Relaxed crystal structures

KLiPbO2 (C2/m), relaxed in HSE06+D3:
{"group": "C2/m", "cell": {"a": 13.545, "b": 3.362, "c": 9.452, "beta": 129.98}, "sites": [["K", "4i", -0.0088, 0, 0.1625], ["Li", "4i", 0.2504, 0, 0.9153], ["Pb", "4i", 0.3118, 0, 0.3677], ["O", "4i", 0.3271, 0, 0.7963], ["O", "4i", 0.3401, 0, 0.1711]]}

K2PbO3 (Cmc21), relaxed in HSE06+D3:
{"group": "Cmc2_1", "cell": {"a": 10.502, "b": 6.825, "c": 5.924}, "sites": [["K", "8b", 0.3363, 0.1382, 0.25], ["Pb", "4a", 0, 0.1015, 0.2811], ["O", "8b", 0.1326, 0.0348, 0.0161], ["O", "4a", 0, 0.3783, 0.3943]]}

PbO (Pbcm), relaxed in HSE06+D3:
{"group": "Pbcm", "cell": {"a": 5.784, "b": 5.463, "c": 4.679}, "sites": [["Pb", "4d", 0.234, -0.0106, 0.25], ["O", "4d", -0.136, 0.0929, 0.25]]}

PbO (P4/nmm), relaxed in HSE06+D3:
{"group": "P4/nmm", "origin": 1, "cell": {"a": 3.951, "c": 4.899}, "sites": [["Pb", "2c", 0, 0.5, 0.2399], ["O", "2a", 0, 0, 0]]}

PbO (Pmn21), relaxed in HSE06+D3:
{"group": "Pmn2_1", "cell": {"a": 3.467, "b": 5.876, "c": 3.559}, "sites": [["Pb", "2a", 0, 0.2338, 0], ["O", "2a", 0, -0.1373, 0.0944]]}

PbO (R3m), relaxed in HSE06+D3:
{"group": "R3m", "cell": {"a": 3.599, "c": 9.676}, "sites": [["Pb", "3a", 0, 0, 0], ["O", "3a", 0, 0, 0.4476]]}

Li2PbO2 (Imm2), relaxed in HSE06+D3:
{"group": "Imm2", "cell": {"a": 3.194, "b": 10.255, "c": 3.459}, "sites": [["Li", "4d", 0, 0.2651, 0], ["Pb", "2a", 0, 0, 0.2436], ["O", "4d", 0, 0.3474, 0.4981]]}

PbO (Cmc21), relaxed in HSE06+D3:
{"group": "Cmc2_1", "cell": {"a": 3.466, "b": 12.013, "c": 3.619}, "sites": [["Pb", "4a", 0, 0.3632, 0], ["O", "4a", 0, 0.1817, 0.1024]]}

K2PbO2 (Cm), relaxed in r2SCAN:
{"group": "Cm", "cell": {"a": 12.057, "b": 3.538, "c": 5.891, "beta": 115.81}, "sites": [["K", "2a", 0.678, 0, 0.715], ["K", "2a", 0.3674, 0, 0.3952], ["Pb", "2a", 0.0386, 0, 0.064], ["O", "2a", 0.6714, 0, 0.2054], ["O", "2a", 0.024, 0, 0.6968]]}

K2PbO2 (Cm), relaxed in HSE06+D3:
{"group": "Cm", "cell": {"a": 11.594, "b": 3.479, "c": 5.746, "beta": 114.95}, "sites": [["K", "2a", 0.678, 0, 0.715], ["K", "2a", 0.3602, 0, 0.3863], ["Pb", "2a", 0.0252, 0, 0.0583], ["O", "2a", 0.6603, 0, 0.2053], ["O", "2a", 0.0175, 0, 0.6909]]}

KLiPbO2 (Cm), relaxed in HSE06+D3:
{"group": "Cm", "cell": {"a": 10.461, "b": 3.322, "c": 5.217, "beta": 115.29}, "sites": [["K", "2a", 0.341, 0, 0.449], ["Li", "2a", 0.6404, 0, 0.7256], ["Pb", "2a", 0.007, 0, 0.0882], ["O", "2a", 0.6475, 0, 0.0974], ["O", "2a", 0.0793, 0, 0.5344]]}
